Relaxed surfaces of Pd3Pb2S2 (R-3m)

Miller indices refer to the conventional cell with roughly a = 5.9 Å, c = 13.8 Å. A slab's termination, or an adsorbate's site, needn't be the most stable one. Unless it was free, the lattice is the bulk crystal's, which may come from another functional.

A (0001) slab (12 Pb, 18 Pd and 12 S atoms), relaxed in r2SCAN:
42
Lattice="6.0345 0 0 0 10.4521 0 0 0 28.2852" pbc="T T F"
Pb 0 0.082 7.341
S 3.017 8.729 7.87
S 0 3.401 7.956
Pd 3.017 7.013 9.521
Pd 1.522 9.554 9.471
Pd 4.513 9.554 9.471
Pd 0 1.725 9.586
Pd 1.486 4.31 9.56
Pd 4.549 4.31 9.56
Pb 0 6.912 9.654
Pb 3.017 1.762 9.77
S 3.017 5.247 11.034
S 0 10.377 11.093
Pb 0 3.526 11.833
Pb 3.017 8.685 11.825
S 0 6.944 12.522
S 3.017 1.766 12.609
Pb 0 0 14.143
Pd 3.017 0 14.143
Pd 0 5.226 14.143
Pb 3.017 5.226 14.143
Pd 1.501 7.826 14.095
Pd 4.534 7.826 14.095
Pd 1.501 2.626 14.191
Pd 4.534 2.626 14.191
S 3.017 8.686 15.676
S 0 3.508 15.763
Pb 3.017 1.767 16.461
Pb 0 6.926 16.453
S 0 0.075 17.193
S 3.017 5.205 17.252
Pb 3.017 8.69 18.516
Pb 0 3.54 18.631
Pd 1.486 6.142 18.725
Pd 4.549 6.142 18.725
Pd 0 8.727 18.699
Pd 1.522 0.899 18.815
Pd 4.513 0.899 18.815
Pd 3.017 3.439 18.764
S 0 7.051 20.33
S 3.017 1.723 20.416
Pb 0 10.37 20.945

A (0001) slab (6 Pb, 9 Pd and 6 S atoms), relaxed in r2SCAN with the first 7 atoms held:
21
Lattice="6.0345 0 0 -3.0173 5.226 0 0 0 27.5485" pbc="T T F"
Pb 0 3.484 11.832
S 3.017 1.742 12.568
Pb 0 0 14.143
Pd 3.017 0 14.143
Pd -1.509 2.613 14.143
Pd 1.509 2.613 14.143
S 0 3.484 15.717
Pb 0 0 7.312
S 0 3.484 7.781
Pd 0 1.784 9.427
Pd -1.472 4.334 9.427
Pd 1.472 4.334 9.427
Pb 3.017 1.742 9.749
S 0 0 10.972
Pb 3.017 1.742 16.468
S 0 0 17.14
Pd 1.528 0.882 18.657
Pd 4.507 0.882 18.657
Pb 0 3.484 18.652
Pd 3.017 3.462 18.657
S 3.017 1.742 20.238

A (01-15) slab (20 Pb, 30 Pd and 20 S atoms), relaxed in r2SCAN:
70
Lattice="6.0345 0 0 0 19.7206 0 0 0 26.6678" pbc="T T F"
Pb 0 3.115 7.5
S 3.017 9.393 7.535
S 0 19.189 7.504
Pd 3.017 3.329 7.581
Pb 3.017 5.868 8.475
Pd 1.502 10.877 8.514
Pd 4.532 10.877 8.514
Pb 0 15.073 8.536
Pd 1.481 0.931 8.576
Pd 4.554 0.931 8.576
S 0 12.437 9.367
S 3.017 2.322 9.598
Pd 3.017 8.498 9.695
S 3.017 14.563 9.733
Pd 0 18.351 9.706
Pb 0 8.741 9.763
S 0 4.642 9.865
Pb 3.017 18.416 9.868
Pd 1.519 6.124 10.826
Pd 4.516 6.124 10.826
Pb 3.017 11.191 10.809
Pd 1.494 16.02 10.782
Pd 4.54 16.02 10.782
Pb 0 1.164 10.997
S 3.017 7.619 11.868
S 0 17.475 11.865
Pb 0 13.653 11.981
Pd 3.017 13.812 11.992
Pd 0 3.896 12.12
Pb 3.017 3.898 12.178
S 0 9.917 12.341
S 3.017 19.713 12.445
Pb 0 6.499 13.334
Pd 1.526 11.442 13.275
Pd 4.508 11.442 13.275
Pb 3.017 16.359 13.334
Pd 1.526 1.556 13.393
Pd 4.508 1.556 13.393
S 3.017 13.005 14.223
S 0 3.081 14.327
Pd 0 9.102 14.548
Pb 3.017 9.1 14.49
Pd 3.017 18.906 14.676
Pb 0 19.066 14.687
S 3.017 5.379 14.8
S 0 15.244 14.803
Pb 0 11.834 15.67
Pd 1.519 6.874 15.842
Pd 4.516 6.874 15.842
Pb 3.017 1.806 15.859
Pd 1.494 16.698 15.886
Pd 4.54 16.698 15.886
S 0 8.356 16.802
Pb 3.017 14.303 16.8
Pb 0 4.257 16.905
S 3.017 18.155 16.935
Pd 3.017 4.5 16.972
Pd 0 14.367 16.962
S 3.017 10.675 17.07
S 0 0.561 17.3
Pd 1.481 12.067 18.092
Pd 4.554 12.067 18.092
Pb 0 17.646 18.132
Pd 1.502 2.121 18.154
Pd 4.532 2.121 18.154
Pb 3.017 7.13 18.193
S 3.017 3.604 19.133
Pd 3.017 9.669 19.087
Pb 0 9.883 19.168
S 0 13.53 19.164
